Relaxed crystal structures

RhAs (P63/mmc), relaxed in r2SCAN:
{"group": "P6_3/mmc", "cell": {"a": 3.689, "c": 5.475}, "sites": [["Rh", "2a", 0, 0, 0], ["As", "2c", "1/3", "2/3", 0.25]]}

Ti3As (Pm-3n), relaxed in PBEsol:
{"group": "Pm-3n", "cell": {"a": 4.955}, "sites": [["As", "2a", 0, 0, 0], ["Ti", "6c", 0.25, 0, 0.5]]}

TiRh2As (Fm-3m), relaxed in PBEsol:
{"group": "Fm-3m", "cell": {"a": 6.121}, "sites": [["As", "4a", 0, 0, 0], ["Ti", "4b", 0.5, 0.5, 0.5], ["Rh", "8c", 0.25, 0.25, 0.25]]}

Rh4As (Cmmm), relaxed in r2SCAN:
{"group": "Cmmm", "cell": {"a": 3.976, "b": 9.677, "c": 3.87}, "sites": [["As", "2a", 0, 0, 0], ["Rh", "4i", 0, 0.3532, 0], ["Rh", "4j", 0, 0.1549, 0.5]]}

RhAs2 (Pa-3), relaxed in PBEsol:
{"group": "Pa-3", "cell": {"a": 5.914}, "sites": [["Rh", "4a", 0, 0, 0], ["As", "8c", 0.3808, 0.3808, 0.3808]]}

TiRh7 (Fm-3m), relaxed in PBEsol:
{"group": "Fm-3m", "cell": {"a": 7.578}, "sites": [["Ti", "4a", 0, 0, 0], ["Rh", "4b", 0.5, 0.5, 0.5], ["Rh", "24d", 0, 0.25, 0.25]]}
